Relaxed surfaces of OSn2S (P4/nmm)

Miller indices refer to the conventional cell with roughly a = 3.8 Å, c = 11.3 Å. A slab's termination, or an adsorbate's site, needn't be the most stable one. Unless it was free, the lattice is the bulk crystal's, which may come from another functional.

A (001) slab (2 O, 2 S and 4 Sn atoms), relaxed in r2SCAN+rVV10 with the first 3 atoms held:
8
Lattice="3.8326 0 0 0 3.8326 0 0 0 22.6571" pbc="T T F"
S 0.958 0.958 9.706
Sn 2.874 2.874 10.369
Sn 0.958 0.958 13.255
Sn 0.958 0.958 7.109
S 2.874 2.874 7.768
O 2.874 0.958 14.403
O 0.958 2.874 14.403
Sn 2.874 2.874 15.551

A (102) slab (8 O, 8 S and 16 Sn atoms), relaxed in r2SCAN+rVV10 with the first 14 atoms held:
32
Lattice="3.8326 0 0 0 13.6241 0 0 0 26.4405" pbc="T T F"
O 2.874 8.772 10.844
Sn 0.958 9.707 11.48
Sn 2.874 13.172 11.52
Sn 0.958 3.295 11.752
Sn 2.874 6.759 11.792
O 0.958 7.694 12.428
S 2.874 1.669 12.964
S 0.958 12.641 13.477
O 2.874 6.616 14.012
Sn 0.958 7.551 14.649
Sn 2.874 11.015 14.688
Sn 0.958 1.139 14.921
Sn 2.874 4.603 14.96
O 0.958 5.538 15.597
S 0.958 3.077 6.659
O 2.874 10.806 7.782
Sn 2.874 1.721 7.952
Sn 0.958 5.07 8.149
Sn 0.958 11.687 8.32
Sn 2.874 8.842 8.591
O 0.958 9.776 9.302
S 2.874 3.869 9.546
S 0.958 1.192 10.265
S 2.874 13.118 16.175
S 0.958 10.441 16.894
O 2.874 4.535 17.138
Sn 0.958 5.468 17.849
Sn 2.874 2.623 18.121
Sn 2.874 9.24 18.291
Sn 0.958 12.589 18.488
O 0.958 3.504 18.658
S 2.874 11.234 19.781

A (001) slab (4 O, 4 S and 8 Sn atoms), relaxed in r2SCAN+rVV10 with the first 9 atoms held:
16
Lattice="3.8326 0 0 0 3.8326 0 0 0 33.9203" pbc="T T F"
Sn 2.874 2.874 10.369
Sn 0.958 0.958 13.255
O 2.874 0.958 14.386
O 0.958 2.874 14.386
Sn 2.874 2.874 15.517
Sn 0.958 0.958 18.403
S 2.874 2.874 19.066
S 0.958 0.958 20.969
Sn 2.874 2.874 21.632
Sn 0.958 0.958 7.079
S 2.874 2.874 7.756
S 0.958 0.958 9.673
Sn 0.958 0.958 24.72
O 2.874 0.958 25.867
O 0.958 2.874 25.867
Sn 2.874 2.874 27.015
